Relaxed point defects in MgBeTe2 (Pna21)

Each is one defect in a periodic cell, named by the atoms that it adds and removes. Nearby atoms may have rearranged, and its site needn't be the most stable one. Unless it was free, the lattice is the bulk crystal's, which may come from another functional.

One Te vacancy (Be12Mg12Te23, charge +2), relaxed in r2SCAN:
47
Lattice="-7.3409 0 7.0131 0 -8.6389 7.0131 7.3409 8.6389 7.0131" pbc="T T T"
Te 0.505 0.833 2.401
Be -0.582 -1.081 3.501
Mg 0.621 -3.289 5.955
Te -0.488 -0.822 5.972
Te 3.28 5.233 6
Te -0.759 -5.605 6.314
Te 2.925 1.276 6.342
Te -0.702 3.112 6.327
Mg -3.066 -1.049 6.942
Be 0.568 1.121 7.025
Be 4.245 3.228 7.059
Te -3.259 -5.208 9.462
Te 0.472 0.886 9.485
Te -3.24 3.368 9.481
Te 4.072 3.399 9.504
Te -2.973 -1.252 9.746
Te 4.434 -1.231 9.821
Te 0.742 5.579 9.764
Te 4.412 7.383 9.802
Te -6.622 -3.115 9.909
Mg -4.363 -7.592 10.487
Mg 6.619 3.15 10.517
Mg -0.604 3.264 10.537
Be 3.102 5.407 10.523
Be -4.189 -3.24 10.573
Mg -4.348 1.056 10.591
Mg 3.021 1.066 10.598
Mg -0.941 -5.903 10.656
Be 3.746 -3.302 10.705
Be -0.928 -0.578 10.683
Te -4.015 -3.39 13.011
Te -0.47 -0.876 12.984
Te 3.211 5.216 12.987
Te -0.41 7.71 12.987
Te -4.4 -7.338 13.278
Te 2.922 1.255 13.348
Te -0.736 3.082 13.324
Be -6.753 -7.554 13.969
Be -3.09 -5.406 14.024
Mg 0.68 -3.203 13.988
Mg 4.371 -1.026 14.04
Be 0.56 1.117 14.03
Be 4.208 3.238 14.006
Mg -3.031 -1.029 14.064
Mg 0.652 5.374 14.053
Te 0.437 0.891 16.472
Be -0.51 -1.092 17.538

One Te vacancy (Be12Mg12Te23, charge -2), relaxed in r2SCAN:
47
Lattice="-7.3409 0 7.0131 0 -8.6389 7.0131 7.3409 8.6389 7.0131" pbc="T T T"
Be -0.009 -0.829 3.787
Te 3.217 5.301 6.004
Te -0.781 -5.392 6.059
Te -0.419 -0.928 6.196
Te 2.884 1.298 6.34
Te -0.793 3.019 6.3
Be 0.408 -7.325 6.969
Be 4.198 3.286 6.998
Mg -3.048 -0.991 7.09
Mg 0.682 -3.283 7.182
Be 0.519 1.155 7.157
Mg -0.413 -7.122 9.343
Te -2.959 -5.293 9.464
Te 4.107 3.478 9.473
Te 0.456 0.947 9.604
Te -3.454 3.242 9.593
Te -6.431 -2.943 9.783
Te 4.396 -1.293 9.764
Te 0.753 5.601 9.782
Te 4.645 7.533 9.85
Te 0.642 -3.16 9.935
Te -2.963 -1.184 9.88
Mg 6.746 3.412 10.342
Mg -4.266 -7.5 10.535
Be -4.048 -3.301 10.509
Be 3.011 -3.273 10.52
Mg 3.064 1.067 10.503
Mg -0.794 3.278 10.462
Be 3.17 5.503 10.525
Be -0.538 -1.106 10.557
Mg -5.068 0.734 10.593
Te -4.102 -3.45 13.013
Te -0.461 -0.882 13.041
Te 3.207 5.309 12.991
Te -4.503 -7.362 13.33
Te 2.939 1.314 13.295
Te -0.739 3.161 13.301
Mg 0.58 -3.329 13.971
Mg -3.067 -1.045 13.987
Be 0.558 1.146 14.015
Be 4.251 3.306 14.012
Mg 0.625 5.537 13.999
Be -3.113 -5.453 14.128
Mg 4.35 -0.988 14.077
Te 0.476 0.966 16.476
Be -0.572 -1.068 17.489
Te -0.478 -0.783 19.943

One Te vacancy (Be12Mg12Te23, charge +1, atomic moments summing to 0.2 μB), relaxed in r2SCAN:
47
Lattice="-7.3409 0 7.0131 0 -8.6389 7.0131 7.3409 8.6389 7.0131" pbc="T T T"
Te 0.402 0.975 2.464
Be -0.594 -1.025 3.5
Te -0.502 -0.841 5.971
Te 3.245 5.208 5.994
Mg 0.605 -3.304 6.192
Te -0.724 3.074 6.232
Te -0.783 -5.636 6.269
Te 2.918 1.249 6.32
Mg -3.069 -1.059 6.972
Be 0.549 1.118 7.004
Be 4.228 3.207 7.047
Te -3.177 -5.208 9.493
Te 0.452 0.834 9.481
Te -3.22 3.348 9.471
Te 4.069 3.38 9.501
Te -2.996 -1.259 9.769
Te 4.421 -1.257 9.823
Te 0.729 5.551 9.793
Te 4.399 7.369 9.8
Te -6.634 -3.077 9.891
Mg -0.494 -5.104 10.411
Mg -4.276 -7.558 10.51
Be -4.215 -3.269 10.535
Mg -4.403 1.047 10.546
Mg -0.617 3.216 10.536
Mg 6.645 3.176 10.482
Be 3.098 5.394 10.53
Be -0.844 -0.788 10.646
Mg 3.002 1.042 10.584
Be 3.593 -3.326 10.664
Te -4.036 -3.415 12.998
Te -0.455 -0.929 12.996
Te 3.208 5.211 12.993
Te -0.424 7.703 13.016
Te -4.418 -7.36 13.301
Te 2.916 1.253 13.348
Te -0.741 3.053 13.331
Be -6.766 -7.559 14.04
Be -3.075 -5.43 14.003
Mg 0.637 -3.29 14.013
Mg 4.341 -1.051 14.038
Be 0.556 1.081 14.048
Be 4.2 3.241 14.049
Mg -3.029 -1.053 14.05
Mg 0.645 5.358 14.066
Te 0.479 0.88 16.503
Be -0.517 -1.105 17.563

One Te vacancy (Be12Mg12Te23, charge -1, atomic moments summing to 0.3 μB), relaxed in r2SCAN:
47
Lattice="-7.3409 0 7.0131 0 -8.6389 7.0131 7.3409 8.6389 7.0131" pbc="T T T"
Be -0.293 -0.864 3.669
Te 3.222 5.264 5.986
Te -0.435 -0.918 6.109
Te -0.77 -5.432 6.171
Te -0.759 3.003 6.187
Te -4.473 1.275 6.345
Te 2.89 1.275 6.274
Be 0.481 -7.334 7.027
Be 4.202 3.254 6.986
Mg 0.694 -3.243 7.128
Mg -3.04 -1.031 7.06
Be 0.533 1.138 7.088
Te -3.044 -5.298 9.476
Te 0.458 0.9 9.542
Te -3.358 3.274 9.542
Te 4.115 3.457 9.472
Mg -0.347 -6.512 9.784
Te -6.475 -2.934 9.792
Te 4.399 -1.287 9.786
Te -2.977 -1.197 9.849
Te 0.743 5.596 9.789
Te 0.646 -3.236 9.888
Te 4.597 7.505 9.85
Mg 6.736 3.388 10.412
Mg -4.306 -7.535 10.55
Be -4.094 -3.272 10.528
Be 3.037 -3.286 10.502
Be -0.556 -1.141 10.538
Mg -4.921 0.879 10.464
Mg 3.047 1.064 10.505
Mg -0.728 3.246 10.494
Be 3.158 5.472 10.517
Te -4.09 -3.442 13.007
Te -0.45 -0.907 13.018
Te 3.208 5.274 12.986
Te 2.927 1.287 13.298
Te -0.736 3.128 13.308
Mg 0.591 -3.339 13.967
Mg -3.045 -1.042 13.998
Be 0.554 1.12 14.02
Be 4.22 3.272 14.021
Mg 0.633 5.485 14.012
Be -3.072 -5.441 14.072
Mg 4.32 -1.027 14.065
Te 0.454 0.96 16.493
Be -0.567 -1.058 17.539
Te -0.463 -0.792 20.035

One Te vacancy (Be12Mg12Te23, charge -3, atomic moments summing to 0.4 μB), relaxed in r2SCAN:
47
Lattice="-7.3409 0 7.0131 0 -8.6389 7.0131 7.3409 8.6389 7.0131" pbc="T T T"
Mg -0.349 1.226 2.374
Be 0.471 -0.647 3.887
Te 3.211 5.272 5.999
Te -0.783 -5.372 6.102
Te -0.34 -0.9 6.151
Te -0.765 3.016 6.267
Te 2.949 1.321 6.374
Be 0.41 -7.336 6.981
Mg -2.996 -0.999 6.974
Be 0.558 1.166 7.146
Be 4.21 3.29 7.061
Mg 0.698 -3.253 7.179
Te -2.993 -5.318 9.472
Te -3.43 3.254 9.549
Te 4.071 3.487 9.516
Te 0.461 0.968 9.599
Te -6.428 -2.844 9.805
Te 4.35 -1.285 9.764
Te -2.853 -1.232 9.787
Te 0.597 5.565 9.774
Te 4.304 7.399 9.82
Te 0.672 -3.175 9.93
Mg 6.721 3.523 10.388
Mg -4.327 -7.532 10.486
Be -4.056 -3.298 10.457
Be 3.019 -3.286 10.519
Be -0.49 -1.12 10.523
Mg 3.053 1.08 10.52
Mg -0.831 3.253 10.513
Be 2.97 5.465 10.504
Mg -4.805 0.782 10.58
Te -4.091 -3.442 12.985
Te -0.456 -0.872 13.03
Te 3.157 5.291 12.99
Te -4.498 -7.364 13.297
Te 2.918 1.313 13.305
Te -0.738 3.18 13.341
Mg 0.569 -3.33 13.962
Mg -3.063 -1.048 13.979
Be 0.541 1.156 14.047
Be 4.227 3.307 14.037
Be -3.091 -5.456 14.07
Mg 4.283 -1.011 14.108
Mg 0.612 5.577 14.052
Te 0.378 1.013 16.504
Be -0.634 -1.058 17.496
Te -0.529 -0.776 19.948

One Be vacancy (Be11Mg12Te24, charge -2), relaxed in r2SCAN:
47
Lattice="-7.3409 0 7.0131 0 -8.6389 7.0131 7.3409 8.6389 7.0131" pbc="T T T"
Te 0.414 0.84 2.469
Be -0.524 -1.064 3.579
Te -0.434 -0.933 6.042
Te 3.265 5.249 5.962
Te -0.805 -5.539 6.306
Te 2.94 1.267 6.284
Te -0.674 3.088 6.28
Mg 0.598 -3.331 6.986
Mg -3.051 -0.978 6.968
Be 0.568 1.088 7.012
Be 4.237 3.24 7.016
Te -3.241 -5.217 9.469
Te 0.458 0.902 9.489
Te -3.228 3.394 9.47
Te 4.126 3.418 9.49
Te 4.386 -1.269 9.748
Te -6.622 -3.084 9.802
Te 0.719 -3.111 9.803
Te -2.931 -1.248 9.786
Te 0.737 5.539 9.755
Te 4.422 7.387 9.799
Mg -0.641 -5.506 10.474
Be 3.103 -3.252 10.5
Be -4.24 -3.241 10.504
Be -0.563 -1.12 10.507
Mg -4.423 1.045 10.476
Mg 3.038 1.063 10.53
Mg -0.664 3.247 10.522
Be 3.109 5.426 10.522
Mg -4.306 -7.568 10.586
Mg 6.701 3.25 10.611
Te -4.122 -3.43 12.973
Te -0.452 -0.915 12.984
Te 3.157 5.287 12.985
Te -4.371 -7.332 13.308
Te 2.927 1.279 13.312
Te -0.728 3.066 13.312
Be -3.058 -5.447 13.968
Mg 0.692 -3.249 13.989
Mg -3.047 -1.082 13.976
Mg 4.428 -1.023 14.001
Be 0.567 1.09 14.047
Be 4.237 3.329 13.983
Mg 0.568 5.463 14
Te 0.441 0.897 16.496
Be -0.586 -1.156 17.541
Te -0.444 -0.922 19.916

One Be vacancy (Be11Mg12Te24, charge -1, atomic moments summing to 0.6 μB), relaxed in r2SCAN:
47
Lattice="-7.3409 0 7.0131 0 -8.6389 7.0131 7.3409 8.6389 7.0131" pbc="T T T"
Te 0.414 0.845 2.439
Be -0.534 -1.046 3.575
Te -0.466 -0.941 6.039
Te 3.262 5.251 5.963
Te -0.823 -5.538 6.236
Te 2.926 1.27 6.285
Te -0.682 3.081 6.293
Mg 0.648 -3.313 7.024
Mg -3.072 -0.977 7.008
Be 0.56 1.076 7.026
Be 4.23 3.242 7.004
Te -3.225 -5.23 9.485
Te 0.447 0.896 9.493
Te -3.231 3.4 9.475
Te 4.103 3.42 9.477
Te -6.613 -3.073 9.799
Te 0.716 -3.116 9.818
Te 4.388 -1.263 9.757
Te -2.942 -1.24 9.8
Te 0.738 5.548 9.784
Te 4.422 7.393 9.803
Mg -0.619 -5.508 10.506
Be -4.23 -3.232 10.504
Be 3.107 -3.248 10.504
Be -0.568 -1.119 10.513
Mg -4.427 1.062 10.489
Mg 3.027 1.058 10.512
Mg -0.666 3.244 10.518
Mg 6.699 3.242 10.49
Be 3.115 5.43 10.516
Mg -4.32 -7.571 10.562
Te -4.115 -3.415 12.97
Te -0.453 -0.92 12.983
Te 3.228 5.252 12.985
Te -4.385 -7.296 13.297
Te 2.926 1.232 13.303
Te -0.723 3.078 13.31
Be -3.062 -5.414 13.994
Mg 0.69 -3.249 14.009
Mg -3.041 -1.061 13.986
Mg 4.444 -1.059 14.004
Be 0.558 1.083 14.028
Be 4.184 3.219 14.041
Mg 0.597 5.456 14.007
Te 0.447 0.885 16.474
Be -0.595 -1.13 17.53
Te -0.397 -0.861 19.916

One interstitial Te atom (Be12Mg12Te25, charge -2), loosely relaxed in r2SCAN:
49
Lattice="-7.3409 0 7.0131 0 -8.6389 7.0131 7.3409 8.6389 7.0131" pbc="T T T"
Te 0.453 0.604 2.331
Te 2.864 3.328 2.921
Be -0.539 -1.27 3.43
Te -0.429 2.824 5.686
Te -0.293 -1.067 5.92
Te 3.11 5.282 6.237
Te -0.59 -5.572 6.338
Te -4.253 1.329 6.263
Te 3.066 1.06 6.607
Be 0.616 1.03 6.921
Mg -2.856 -0.963 6.956
Mg 0.916 -3.307 7.101
Be 4.176 3.234 7.126
Te -2.994 -5.197 9.428
Te 0.235 1.166 9.417
Te -6.626 -3.214 9.621
Te 4.126 3.443 9.603
Te -3.032 -1.141 9.713
Te 0.619 -2.641 9.805
Te 4.446 7.418 9.822
Te 0.897 5.693 9.984
Mg -0.035 -5.38 10.06
Te 4.313 -1.133 10.1
Be -4.223 -3.224 10.236
Mg -0.893 3.5 10.432
Mg -4.212 -7.479 10.488
Be -0.736 -0.81 10.531
Mg 2.816 1.163 10.531
Mg 6.718 3.208 10.561
Be 3.199 5.494 10.635
Be 2.845 -3.105 10.834
Mg -4.576 0.849 10.88
Te -4.095 -3.413 12.611
Te -0.443 -0.808 12.992
Te 3.353 5.288 13.066
Te -0.834 3.132 13.241
Te 2.909 1.359 13.333
Be -2.746 -5.319 13.435
Mg 0.677 5.392 13.845
Be -6.629 -7.606 13.994
Mg 4.303 -0.986 14.049
Be 0.514 1.185 14.016
Be 4.328 3.256 14.038
Mg 0.435 -3.363 14.086
Mg -2.862 -1.442 14.295
Te -1.949 -4.019 15.236
Te 0.501 0.943 16.488
Be -0.55 -1.038 17.576
Te -0.441 -0.864 20.005

One interstitial Te atom (Be12Mg12Te25, charge -1, atomic moments summing to 0.6 μB), relaxed in r2SCAN:
49
Lattice="-7.3409 0 7.0131 0 -8.6389 7.0131 7.3409 8.6389 7.0131" pbc="T T T"
Te 0.405 0.683 2.367
Be -0.526 -1.224 3.488
Te -0.411 2.919 5.727
Te -0.288 -1.036 5.96
Te 3.129 5.258 6.152
Te -4.276 1.263 6.251
Te -0.626 -5.558 6.36
Te 3.075 1.112 6.472
Be 0.648 1.053 6.908
Mg -2.867 -1.024 6.957
Be 4.201 3.236 7.065
Mg 0.902 -3.321 7.17
Te -3.101 -5.192 9.435
Te 0.361 1.089 9.417
Te 4.135 3.437 9.547
Te 2.717 -5.172 9.647
Te -6.606 -3.16 9.706
Te -3.037 -1.125 9.731
Te 4.476 7.417 9.814
Te 0.518 -2.623 9.86
Te 0.926 5.748 9.872
Mg -0.291 -5.323 10.025
Te 4.343 -1.187 10.009
Be -4.22 -3.194 10.337
Mg -4.241 -7.522 10.487
Mg 2.922 1.128 10.525
Mg -0.477 3.445 10.53
Be -0.766 -0.774 10.579
Mg 6.707 3.249 10.582
Be 3.229 5.484 10.576
Mg -4.516 0.971 10.731
Be 2.778 -3.052 10.771
Te -4.062 -3.453 12.721
Te -0.467 -0.819 13.047
Te 3.317 5.259 13.018
Te 2.916 1.306 13.325
Te -0.767 3.138 13.276
Be -2.758 -5.431 13.473
Mg 0.693 5.414 13.946
Be -6.67 -7.594 14.003
Mg 4.316 -1.031 14.04
Be 4.286 3.24 14.027
Mg 0.453 -3.323 14.075
Be 0.534 1.172 14.058
Mg -2.916 -1.376 14.235
Te -1.998 -4.373 15.456
Te 0.479 0.969 16.517
Be -0.545 -1.035 17.564
Te -0.434 -0.885 19.999

One interstitial Mg atom (Be12Mg13Te24, charge +2), relaxed in r2SCAN:
49
Lattice="-7.3409 0 7.0131 0 -8.6389 7.0131 7.3409 8.6389 7.0131" pbc="T T T"
Te 0.412 0.917 2.455
Be -0.603 -1.062 3.497
Te 3.26 5.199 5.948
Te -0.51 -0.858 6.014
Te -0.724 -5.566 6.281
Te 2.969 1.242 6.272
Te -4.374 1.253 6.278
Te -0.695 3.121 6.251
Mg -3.189 -1.312 6.793
Mg 0.639 -3.248 7
Be 0.667 1.122 6.968
Be 4.25 3.219 6.996
Mg -1.942 1.11 8.044
Te -3.201 3.373 9.433
Te 4.12 3.401 9.445
Te -3.248 -5.195 9.454
Te 0.495 0.961 9.483
Te -2.896 -1.188 9.67
Te 0.762 -3.06 9.784
Te -6.637 -3.025 9.816
Te 4.445 -1.28 9.784
Te 0.741 5.598 9.766
Te 4.398 7.362 9.809
Mg -4.317 -7.579 10.437
Mg -0.67 -5.367 10.431
Be -4.29 -3.239 10.456
Be 3.112 -3.182 10.543
Be -0.513 -1.093 10.503
Mg -4.406 1.052 10.536
Mg 6.693 3.258 10.5
Be 3.095 5.368 10.465
Mg 3.158 1.061 10.562
Mg -0.604 3.341 10.578
Te -4.132 -3.35 12.912
Te -0.446 -0.898 12.945
Te 3.122 5.041 12.907
Te -0.404 7.739 12.977
Te 2.944 1.187 13.326
Te -0.735 3.056 13.312
Be -3.138 -5.289 13.926
Be -6.8 -7.541 14.034
Mg 0.706 -3.179 14.013
Mg -2.981 -1.065 14.027
Mg 4.373 -1.103 14.025
Be 0.567 1.084 14.016
Be 4.24 3.161 14.011
Mg 0.596 5.38 14.044
Te 0.441 0.919 16.477
Be -0.527 -1.076 17.529

One interstitial Mg atom (Be12Mg13Te24, charge +1, atomic moments summing to 0.4 μB), relaxed in r2SCAN:
49
Lattice="-7.3409 0 7.0131 0 -8.6389 7.0131 7.3409 8.6389 7.0131" pbc="T T T"
Te 0.432 0.915 2.438
Be -0.568 -1.078 3.488
Te 3.252 5.214 5.95
Te -0.484 -0.886 5.975
Te -0.701 3.122 6.247
Te -0.746 -5.553 6.275
Te 2.963 1.246 6.257
Mg -3.158 -1.209 6.849
Mg 0.646 -3.245 6.99
Be 0.643 1.11 6.969
Be 4.248 3.223 6.982
Mg -1.927 1.121 8.124
Te 4.133 3.414 9.439
Te -3.232 -5.219 9.46
Te 0.55 0.947 9.494
Te -3.227 3.417 9.473
Te -2.941 -1.259 9.715
Te -6.616 -3.053 9.806
Te 0.748 -3.048 9.776
Te 4.439 -1.26 9.772
Te 0.746 5.593 9.759
Te 4.411 7.369 9.811
Mg -4.329 -7.577 10.445
Mg -0.652 -5.372 10.443
Be -4.269 -3.274 10.504
Be 3.105 -3.165 10.532
Be -0.546 -1.09 10.488
Mg -4.365 1.04 10.501
Mg -0.611 3.319 10.549
Mg 6.703 3.254 10.499
Be 3.106 5.378 10.471
Mg 3.165 1.078 10.563
Te -4.123 -3.39 12.948
Te -0.458 -0.899 12.94
Te 3.156 5.1 12.922
Te -0.426 7.733 12.968
Te -4.446 -7.369 13.248
Te 2.944 1.199 13.328
Te -0.728 3.06 13.296
Be -6.816 -7.532 14.006
Be -3.151 -5.357 13.978
Mg 0.691 -3.192 13.998
Mg -3.003 -1.072 14.008
Mg 4.361 -1.1 14.033
Be 0.56 1.08 14.002
Be 4.228 3.185 14.016
Mg 0.614 5.384 14.034
Te 0.435 0.911 16.462
Be -0.537 -1.085 17.518

Te in place of one Mg atom (Be12Mg11Te25, charge +2), loosely relaxed in r2SCAN:
48
Lattice="-7.3409 0 7.0131 0 -8.6389 7.0131 7.3409 8.6389 7.0131" pbc="T T T"
Te 0.443 0.88 2.435
Be -0.538 -1.103 3.504
Te 3.498 5.241 5.944
Te -0.463 -0.948 5.979
Te -0.866 2.835 6.24
Te -0.73 -5.558 6.308
Te -4.434 1.25 6.281
Te 2.897 1.28 6.262
Mg -3.046 -1.068 7.002
Be 0.598 0.981 7.037
Mg 0.668 -3.267 7.051
Be 4.235 3.164 7.055
Te -3.242 -5.204 9.465
Te 0.479 0.893 9.476
Te -3.251 3.414 9.47
Te 4.13 3.405 9.479
Te -6.599 -3.063 9.802
Te -2.917 -1.26 9.797
Te 4.405 -1.236 9.784
Te 4.434 7.404 9.807
Te 0.751 -3.069 9.882
Te 0.737 5.591 9.894
Mg -0.663 -5.419 10.409
Mg -4.302 -7.555 10.513
Be -4.229 -3.228 10.509
Be 3.14 -3.222 10.484
Be -0.56 -1.093 10.465
Mg -4.337 1.041 10.478
Mg 3.034 1.079 10.532
Mg -0.7 3.173 10.485
Mg 6.706 3.284 10.547
Be 3.217 5.411 10.497
Te 3.198 5.224 12.95
Te -0.411 7.701 12.934
Te -4.106 -3.408 12.976
Te -0.517 -0.698 12.952
Te 2.949 1.293 13.309
Te -0.768 3.053 13.265
Be -6.79 -7.542 14.001
Be -3.219 -5.408 14.037
Te 0.611 -3.292 13.964
Mg -3.118 -1.053 14.032
Be 4.242 3.264 14.016
Mg 0.646 5.367 14.05
Mg 4.404 -0.944 14.069
Be 0.642 1.161 14.091
Te 0.457 0.946 16.5
Be -0.609 -1.002 17.493

Te in place of one Be atom (Be11Mg12Te25, charge +2), loosely relaxed in r2SCAN:
48
Lattice="-7.3409 0 7.0131 0 -8.6389 7.0131 7.3409 8.6389 7.0131" pbc="T T T"
Te 0.455 0.922 2.826
Be -0.611 -1.195 3.557
Te 3.246 5.186 5.925
Te -0.425 -0.888 5.994
Te -0.965 -5.23 6.134
Te -3.907 1.235 6.18
Te 2.932 1.246 6.324
Te -0.638 3.124 6.298
Mg 0.747 -3.156 7.047
Be 0.581 1.117 7.032
Be 4.213 3.218 7.015
Mg -2.926 -1.217 7.1
Te -3.256 -5.219 9.451
Te 0.418 0.915 9.471
Te -3.219 3.417 9.473
Te 4.045 3.408 9.464
Te 4.37 -1.263 9.745
Te -6.586 -3.052 9.804
Te 0.751 -3.05 9.798
Te -2.91 -1.289 9.841
Te 0.725 5.552 9.765
Te 4.415 7.343 9.783
Mg 6.65 3.264 10.318
Mg -4.295 -7.607 10.396
Be -4.225 -3.248 10.537
Be 3.12 -3.24 10.494
Be -0.532 -1.084 10.525
Mg 2.984 1.044 10.489
Mg -0.645 3.247 10.525
Be 3.073 5.398 10.484
Mg -0.721 -5.242 10.559
Mg -4.155 1.07 10.585
Te -0.706 7.442 12.864
Te -4.084 -3.449 12.98
Te -0.44 -0.917 12.982
Te 3.148 5.266 12.951
Te 2.877 1.281 13.289
Te -0.767 3.021 13.314
Te -6.727 -7.508 13.99
Mg 0.707 -3.205 14.003
Mg -3.005 -1.074 13.986
Mg 4.111 -1.076 14.05
Be 0.526 1.069 14.032
Be 4.051 3.273 14.028
Be -2.96 -5.308 14.065
Mg 0.623 5.277 14.067
Te 0.435 0.877 16.519
Be -0.613 -1.151 17.391

Te in place of one Be atom (Be11Mg12Te25, charge +3, atomic moments summing to 0.6 μB), loosely relaxed in r2SCAN:
48
Lattice="-7.3409 0 7.0131 0 -8.6389 7.0131 7.3409 8.6389 7.0131" pbc="T T T"
Te 0.471 0.919 2.787
Be -0.606 -1.21 3.506
Te -0.415 -0.862 5.949
Te 3.24 5.192 5.924
Te -1.015 -5.252 6.154
Te -3.91 1.239 6.215
Te 2.929 1.251 6.311
Te -0.666 3.095 6.29
Mg 0.734 -3.14 7.048
Be 0.581 1.112 7.034
Be 4.205 3.226 7.002
Mg -2.897 -1.238 7.114
Te 4.037 3.401 9.446
Te -3.26 -5.227 9.473
Te 0.414 0.908 9.462
Te -3.215 3.431 9.486
Te -6.576 -3.064 9.791
Te 0.756 -3.037 9.796
Te -2.903 -1.303 9.846
Te 4.377 -1.251 9.775
Te 0.725 5.557 9.784
Te 4.418 7.346 9.781
Mg 6.635 3.271 10.296
Mg -4.298 -7.613 10.393
Mg -0.717 -5.22 10.549
Be -4.224 -3.251 10.544
Be 3.12 -3.226 10.5
Be -0.534 -1.078 10.534
Mg 2.974 1.052 10.489
Mg -0.638 3.24 10.522
Be 3.089 5.389 10.457
Mg -4.11 1.068 10.579
Te 3.226 5.234 12.923
Te -0.674 7.491 12.882
Te -4.101 -3.445 12.983
Te -0.456 -0.912 12.99
Te 2.853 1.263 13.289
Te -0.764 3.031 13.307
Te -6.721 -7.498 13.985
Mg 0.687 -3.204 14.008
Mg -3.012 -1.075 14.006
Be 0.507 1.069 14.037
Be -2.987 -5.286 14.095
Mg 4.091 -1.075 14.06
Be 4.011 3.214 14.073
Mg 0.663 5.257 14.059
Te 0.434 0.888 16.528
Be -0.596 -1.133 17.39

Te in place of one Be atom (Be11Mg12Te25, charge +1, atomic moments summing to 0.6 μB), loosely relaxed in r2SCAN:
48
Lattice="-7.3409 0 7.0131 0 -8.6389 7.0131 7.3409 8.6389 7.0131" pbc="T T T"
Te 0.398 0.862 2.903
Be -0.631 -1.255 3.601
Te 3.281 5.207 5.928
Te -1.07 -5.18 6.02
Te -0.411 -0.933 6.035
Te -3.867 1.186 6.101
Te 2.947 1.222 6.345
Te -0.586 3.153 6.353
Mg 0.701 -3.251 7.037
Be 0.584 1.099 7.037
Be 4.209 3.214 7.007
Mg -2.947 -1.249 7.079
Te -3.238 -5.236 9.426
Te 0.409 0.892 9.484
Te -3.247 3.368 9.454
Te 4.017 3.392 9.455
Te -6.592 -3.077 9.774
Te 0.733 -3.097 9.801
Te -2.939 -1.298 9.832
Te 4.38 -1.286 9.767
Te 0.697 5.552 9.787
Te 4.411 7.307 9.763
Mg 6.642 3.245 10.261
Mg -4.299 -7.629 10.351
Be -4.235 -3.282 10.518
Be 3.115 -3.269 10.491
Be -0.556 -1.118 10.513
Mg 2.981 1.021 10.496
Mg -0.676 3.234 10.515
Be 3.047 5.388 10.488
Mg -0.719 -5.304 10.612
Mg -4.227 1.042 10.603
Te -4.099 -3.502 12.969
Te -0.461 -0.925 12.968
Te 3.066 5.26 12.952
Te 2.871 1.245 13.288
Te -0.765 3.048 13.306
Be -2.925 -5.378 14.024
Mg 0.753 -3.17 14.026
Mg -3.023 -1.126 14
Mg 4.283 -1.058 14
Be 0.517 1.07 14.007
Be 4.011 3.279 13.993
Mg 0.526 5.405 14.015
Te -6.476 -6.946 14.228
Te 0.434 0.869 16.473
Be -0.604 -1.131 17.469
Te -0.537 -0.95 19.91

Mg in place of one Te atom (Be12Mg13Te23, charge +2), relaxed in r2SCAN:
48
Lattice="-7.3409 0 7.0131 0 -8.6389 7.0131 7.3409 8.6389 7.0131" pbc="T T T"
Te 0.456 0.923 2.432
Be -0.559 -1.076 3.491
Te -0.458 -0.894 5.972
Te 3.277 5.225 5.966
Te -0.699 3.093 6.2
Te -0.775 -5.631 6.274
Te 2.932 1.258 6.315
Mg 0.6 -3.328 6.697
Mg -3.057 -1.043 6.924
Be 0.555 1.105 6.945
Be 4.243 3.211 7.033
Te -3.16 3.329 9.43
Te -3.21 -5.173 9.469
Te 0.457 0.84 9.456
Te 4.083 3.416 9.475
Te -3.022 -1.251 9.74
Te -6.624 -3.07 9.827
Mg 1.184 -2.347 9.782
Te 4.391 -1.232 9.78
Te 0.745 5.591 9.762
Te 4.427 7.391 9.798
Mg -0.628 -5.366 10.41
Mg -4.295 -7.557 10.484
Be -4.269 -3.244 10.54
Mg 6.66 3.244 10.499
Be 3.119 5.423 10.509
Mg -4.375 1.068 10.55
Mg 3.037 1.119 10.593
Mg -0.586 3.284 10.553
Be 3.7 -3.359 10.65
Be -0.979 -0.622 10.682
Te -4.085 -3.409 13.001
Te -0.433 -0.913 12.973
Te 3.224 5.223 12.962
Te -0.415 7.715 12.975
Te -4.408 -7.345 13.272
Te 2.924 1.262 13.343
Te -0.733 3.071 13.314
Be -6.757 -7.558 13.998
Be -3.07 -5.412 13.954
Mg 0.671 -3.281 14.004
Mg -3.023 -1.06 13.994
Mg 4.371 -1.028 14.037
Be 0.567 1.115 14.031
Be 4.208 3.254 14.019
Mg 0.668 5.381 14.042
Te 0.451 0.925 16.479
Be -0.478 -1.067 17.548

Mg in place of one Te atom (Be12Mg13Te23, charge +4), relaxed in r2SCAN:
48
Lattice="-7.3409 0 7.0131 0 -8.6389 7.0131 7.3409 8.6389 7.0131" pbc="T T T"
Te 0.463 0.8 2.364
Be -0.585 -1.106 3.492
Mg 0.616 -3.397 5.927
Te 3.188 5.269 5.91
Te -0.474 -0.925 5.964
Te -0.789 -5.71 6.22
Te 2.905 1.271 6.29
Te -0.739 2.957 6.312
Mg -3.067 -1.095 6.884
Be 0.575 0.997 6.982
Be 4.253 3.159 6.993
Te -3.305 -5.257 9.379
Te -3.228 3.314 9.439
Te 4.149 3.592 9.372
Te 0.542 0.718 9.508
Te -3.022 -1.279 9.688
Te 4.319 -1.199 9.779
Te 0.697 5.524 9.762
Te 4.38 7.439 9.841
Te -6.631 -3.125 9.856
Mg 6.669 3.145 10.442
Mg -4.437 -7.574 10.485
Be -4.22 -3.281 10.49
Mg -4.405 1.023 10.523
Mg 3.15 1.393 10.473
Mg -0.612 3.173 10.49
Be 3.066 5.481 10.504
Mg -1.008 -5.97 10.618
Be 3.765 -3.362 10.616
Be -1.032 -0.634 10.667
Mg 1.986 -1.052 11.657
Te -4.012 -3.498 12.927
Te 3.193 5.17 12.935
Te -0.537 -1.006 12.982
Te -0.425 7.64 12.955
Te -4.438 -7.401 13.258
Te 2.865 1.165 13.265
Te -0.762 3.027 13.259
Be -6.777 -7.62 13.945
Be -3.117 -5.497 13.988
Mg 0.572 -3.402 14.049
Mg -3.242 -1.112 13.991
Be 0.473 1.061 14.013
Be 4.256 3.256 13.951
Mg 0.654 5.314 14.033
Mg 4.444 -1.043 14.127
Te 0.372 0.817 16.424
Be -0.54 -1.148 17.542
